Relaxed structures: R-3m GaGeTe(0001) on P42/mnm MgF2(101)

7 cells of GaGeTe(0001) on 4 of MgF2(101), with [1-540] along [1-2-1]; the film is strained by +2.5% and −1.2% in the plane and −0.2% along its normal. The learned potential PET-MAD placed the film on the substrate, for up to three pairs of terminations. DFT then relaxed up to 6 Å on each side of the interface, with the rest of the substrate held and the rest of the film rigid, and the same atoms of each slab alone.

The interface (128 F, 28 Ga, 28 Ge, 64 Mg and 28 Te atoms), relaxed in r2SCAN+rVV10:
276
Lattice="9.1727 5.495 0 -9.1727 5.495 0 0 0 56" pbc="T T F"
F -3.678 2.258 7.024
F 0.908 2.258 7.024
F -7.792 5.004 7.022
F -3.205 5.004 7.022
F 1.381 5.004 7.022
F 5.967 5.004 7.022
F -3.678 7.753 7.024
F 0.908 7.753 7.024
Mg 0.13 0.723 7.812
Mg -2.424 3.471 7.81
Mg 2.162 3.471 7.81
Mg -4.456 6.218 7.812
Mg 0.13 6.218 7.812
Mg 4.716 6.218 7.812
Mg -2.424 8.966 7.81
Mg 2.162 8.966 7.81
F -1.399 1.837 8.477
F -5.483 4.584 8.479
F -0.896 4.585 8.479
F 3.69 4.585 8.479
F -5.986 7.332 8.477
F -1.399 7.332 8.477
F 3.187 7.332 8.477
F -0.896 10.079 8.479
F 0.902 0.598 9.601
F -3.196 3.345 9.601
F 1.39 3.345 9.601
F -3.684 6.093 9.601
F 0.902 6.093 9.601
F 5.488 6.093 9.601
F -3.196 8.84 9.601
F 1.39 8.84 9.601
Mg 2.314 1.75 10.311
Mg -2.273 1.75 10.311
Mg -4.607 4.497 10.312
Mg -0.021 4.497 10.312
Mg 4.566 4.497 10.312
Mg -2.273 7.245 10.311
Mg 2.314 7.245 10.311
Mg -0.021 9.992 10.312
F -0.897 2.903 11.076
F 3.689 2.903 11.076
F -5.982 5.651 11.076
F -1.395 5.651 11.076
F 3.191 5.651 11.076
F 7.777 5.651 11.076
F -0.897 8.398 11.076
F 3.689 8.398 11.076
F 1.388 1.682 12.087
F -3.681 4.429 12.087
F 0.905 4.429 12.087
F 5.491 4.429 12.087
F -3.198 7.177 12.087
F 1.388 7.177 12.087
F 5.975 7.177 12.087
F 0.905 9.924 12.087
Mg -4.586 2.84 12.851
Mg 0 2.84 12.851
Mg 4.586 2.84 12.851
Mg -6.879 5.588 12.851
Mg -2.293 5.588 12.851
Mg 2.293 5.588 12.851
Mg 6.879 5.588 12.851
Mg 0 8.335 12.851
F -0.905 1.252 13.616
F -5.975 3.999 13.616
F -1.388 3.999 13.616
F 3.198 3.999 13.616
F -5.491 6.747 13.616
F -0.905 6.747 13.616
F 3.682 6.747 13.616
F -1.388 9.494 13.616
F -3.681 2.762 14.613
F 0.905 2.762 14.613
F -7.784 5.51 14.613
F -3.198 5.51 14.613
F 1.388 5.51 14.613
F 5.975 5.51 14.613
F -3.682 8.257 14.613
F 0.905 8.257 14.613
Mg 0 1.173 15.378
Mg -2.293 3.921 15.378
Mg 2.293 3.921 15.378
Mg -4.586 6.668 15.378
Mg 0 6.668 15.378
Mg 4.586 6.668 15.378
Mg -2.293 9.416 15.378
Mg 2.293 9.416 15.378
F -1.388 2.332 16.142
F 3.198 2.332 16.142
F -5.491 5.08 16.142
F -0.905 5.08 16.142
F 3.682 5.08 16.142
F 8.268 5.08 16.142
F -1.388 7.827 16.142
F 3.198 7.827 16.142
F 0.905 1.095 17.139
F -3.198 3.842 17.139
F 1.388 3.842 17.139
F 5.975 3.842 17.139
F -3.681 6.59 17.139
F 0.905 6.59 17.139
F 5.491 6.59 17.139
F 1.388 9.338 17.139
Mg -2.293 2.254 17.904
Mg 2.293 2.254 17.904
Mg -4.586 5.001 17.904
Mg 0 5.001 17.904
Mg 4.586 5.001 17.904
Mg -2.293 7.749 17.904
Mg 2.293 7.749 17.904
Mg 0 10.496 17.904
F -5.491 3.412 18.669
F -0.905 3.413 18.669
F 3.681 3.412 18.669
F -5.975 6.16 18.669
F -1.388 6.16 18.669
F 3.198 6.16 18.669
F 7.784 6.16 18.669
F -0.905 8.908 18.669
F -3.198 2.175 19.665
F 1.388 2.175 19.665
F -3.681 4.923 19.665
F 0.905 4.923 19.665
F 5.491 4.923 19.665
F -3.198 7.67 19.665
F 1.388 7.67 19.665
F 0.905 10.418 19.665
Mg -4.586 3.334 20.43
Mg 0 3.334 20.43
Mg 4.586 3.334 20.43
Mg -6.879 6.082 20.43
Mg -2.293 6.082 20.43
Mg 2.293 6.082 20.43
Mg 6.88 6.082 20.43
Mg 0 8.829 20.43
F -0.883 1.731 21.193
F -5.995 4.477 21.191
F -1.405 4.481 21.198
F 3.176 4.478 21.2
F -5.468 7.224 21.199
F -0.885 7.224 21.199
F 3.701 7.226 21.193
F -1.415 9.969 21.193
F -3.7 3.278 22.215
F 0.887 3.28 22.216
F 5.469 3.279 22.22
F -7.757 6.03 22.216
F -3.175 6.028 22.217
F 1.403 6.025 22.22
F 5.993 6.027 22.219
F 0.882 8.773 22.219
Mg 0.023 1.676 22.971
Mg -6.891 4.421 22.968
Mg -2.307 4.424 22.974
Mg 2.269 4.423 22.986
Mg 6.857 4.42 22.98
Mg -4.563 7.169 22.984
Mg 0.011 7.166 22.986
Mg 4.597 7.168 22.973
F -1.405 2.809 23.677
F 3.179 2.81 23.69
F 8.304 5.549 23.655
F -5.459 5.552 23.685
F -0.889 5.554 23.713
F 3.703 5.552 23.684
F -1.419 8.302 23.692
F 3.168 8.301 23.678
F 0.879 1.599 24.82
F -3.171 4.337 24.801
F 1.402 4.331 24.832
F 6.007 4.351 24.831
F -3.7 7.088 24.827
F 0.853 7.1 24.823
F 5.435 7.105 24.814
F 1.433 9.853 24.799
Mg 9.066 5.437 25.443
Mg -2.19 2.691 25.456
Mg 2.425 2.687 25.482
Mg -4.69 5.422 25.481
Mg -0.125 5.439 25.522
Mg 4.46 5.456 25.484
Mg -2.165 8.194 25.499
Mg 2.391 8.199 25.47
F -1.463 1.089 26.153
F -5.451 3.853 26.238
F 3.707 3.892 26.245
F -5.994 6.604 26.229
F 3.111 6.617 26.211
F -0.82 9.366 26.216
F -0.921 3.872 26.271
F -1.42 6.635 26.289
Te -0.785 1.74 29.149
Te 3.103 2.524 29.149
Te -3.422 4.894 29.061
Te 0.53 5.668 29.068
Te 4.476 6.44 29.104
Te -2.151 8.804 29.111
Te 1.801 9.6 29.076
Ga -5.155 3.297 30.307
Ga -1.217 4.089 30.326
Ga 2.714 4.865 30.346
Ga 0.078 8.001 30.315
Ga 1.396 0.93 30.383
Ga 6.645 5.644 30.371
Ga -3.856 7.209 30.354
Ge 1.407 0.904 32.794
Ge -5.147 3.267 32.75
Ge -1.216 4.058 32.761
Ge 2.717 4.843 32.772
Ge 6.651 5.619 32.786
Ge -3.837 7.186 32.777
Ge 0.094 7.973 32.755
Ge -2.948 2.457 33.556
Ge 0.983 3.243 33.556
Ge 4.915 4.027 33.556
Ge -5.568 5.597 33.556
Ge -1.637 6.382 33.556
Ge 2.294 7.168 33.556
Ge -0.327 10.307 33.556
Ga -2.945 2.454 35.983
Ga 0.986 3.239 35.983
Ga 4.917 4.024 35.983
Ga -5.566 5.594 35.983
Ga -1.635 6.379 35.983
Ga 2.296 7.164 35.983
Ga -0.325 10.304 35.983
Te -0.749 1.648 37.231
Te 3.182 2.433 37.231
Te -3.37 4.788 37.231
Te 0.561 5.573 37.231
Te 4.492 6.358 37.231
Te -2.06 8.713 37.231
Te 1.871 9.498 37.231
Te -2.972 2.493 40.807
Te 0.959 3.278 40.807
Te 4.891 4.063 40.807
Te -5.592 5.633 40.807
Te -1.661 6.418 40.807
Te 2.27 7.203 40.807
Te -0.351 10.343 40.807
Ga -0.775 1.689 42.055
Ga 3.156 2.474 42.055
Ga -3.396 4.829 42.055
Ga 0.535 5.614 42.055
Ga 4.466 6.399 42.055
Ga -2.086 8.754 42.055
Ga 1.846 9.539 42.055
Ge -0.775 1.691 44.481
Ge 3.156 2.476 44.481
Ge -3.396 4.831 44.481
Ge 0.535 5.616 44.481
Ge 4.466 6.401 44.481
Ge -2.086 8.756 44.481
Ge 1.845 9.541 44.481
Ge 1.422 0.886 45.282
Ge -5.13 3.241 45.282
Ge -1.199 4.026 45.282
Ge 2.732 4.811 45.282
Ge 6.663 5.596 45.282
Ge -3.82 7.166 45.282
Ge 0.111 7.951 45.282
Ga -5.112 3.215 47.706
Ga -1.18 4 47.706
Ga 2.751 4.785 47.706
Ga 6.682 5.571 47.706
Ga -7.732 6.356 47.706
Ga -3.801 7.141 47.706
Ga 0.13 7.926 47.706
Te -2.913 2.408 48.949
Te 1.018 3.193 48.949
Te 4.949 3.978 48.949
Te -5.534 5.548 48.949
Te -1.603 6.333 48.949
Te 2.328 7.118 48.949
Te -0.292 10.258 48.949

The strained slab of R-3m GaGeTe(0001) alone (28 Ga, 28 Ge and 28 Te atoms), relaxed in r2SCAN+rVV10:
84
Lattice="9.1727 5.495 0 -9.1727 5.495 0 0 0 33.6" pbc="T T F"
Te -0.81 1.738 6.88
Te 3.122 2.523 6.88
Te -3.43 4.878 6.88
Te 0.501 5.663 6.88
Te 4.432 6.449 6.88
Te -2.12 8.803 6.88
Te 1.811 9.588 6.879
Ga 1.389 0.932 8.125
Ga -5.163 3.287 8.125
Ga -1.232 4.071 8.125
Ga 2.7 4.857 8.125
Ga 6.63 5.641 8.125
Ga -3.852 7.212 8.125
Ga 0.079 7.997 8.125
Ge 1.403 0.912 10.552
Ge -5.149 3.267 10.552
Ge -1.217 4.052 10.552
Ge 2.714 4.837 10.552
Ge 6.645 5.622 10.553
Ge -3.838 7.192 10.552
Ge 0.093 7.977 10.552
Ge -2.95 2.458 11.339
Ge 0.981 3.244 11.339
Ge 4.912 4.029 11.339
Ge -5.571 5.598 11.339
Ge -1.64 6.383 11.339
Ge 2.291 7.168 11.339
Ge -0.33 10.309 11.339
Ga -2.948 2.455 13.765
Ga 0.983 3.24 13.765
Ga 4.914 4.025 13.765
Ga -5.569 5.595 13.765
Ga -1.638 6.38 13.765
Ga 2.293 7.165 13.765
Ga -0.327 10.305 13.765
Te -0.752 1.649 15.014
Te 3.179 2.434 15.014
Te -3.373 4.789 15.014
Te 0.558 5.574 15.014
Te 4.489 6.359 15.014
Te -2.063 8.714 15.014
Te 1.869 9.499 15.014
Te -2.974 2.494 18.589
Te 0.957 3.279 18.589
Te 4.888 4.064 18.589
Te -5.595 5.634 18.589
Te -1.664 6.419 18.589
Te 2.267 7.204 18.589
Te -0.354 10.344 18.589
Ga -0.778 1.69 19.838
Ga 3.153 2.475 19.838
Ga -3.399 4.83 19.838
Ga 0.533 5.615 19.838
Ga 4.464 6.4 19.838
Ga -2.088 8.755 19.838
Ga 1.843 9.54 19.838
Ge -0.778 1.692 22.264
Ge 3.153 2.477 22.264
Ge -3.399 4.832 22.264
Ge 0.532 5.617 22.264
Ge 4.463 6.402 22.264
Ge -2.088 8.757 22.264
Ge 1.843 9.542 22.264
Ge 1.419 0.887 23.064
Ge -5.133 3.242 23.064
Ge -1.202 4.027 23.064
Ge 2.729 4.812 23.064
Ge 6.66 5.597 23.064
Ge -3.823 7.167 23.064
Ge 0.108 7.952 23.064
Ga 1.437 0.862 25.489
Ga -5.114 3.216 25.489
Ga -1.183 4.002 25.489
Ga 2.748 4.787 25.489
Ga 6.679 5.572 25.489
Ga -3.804 7.142 25.489
Ga 0.127 7.927 25.489
Te -2.916 2.409 26.732
Te 1.015 3.194 26.732
Te 4.946 3.979 26.732
Te -5.537 5.549 26.732
Te -1.606 6.334 26.732
Te 2.325 7.119 26.732
Te -0.295 10.259 26.732
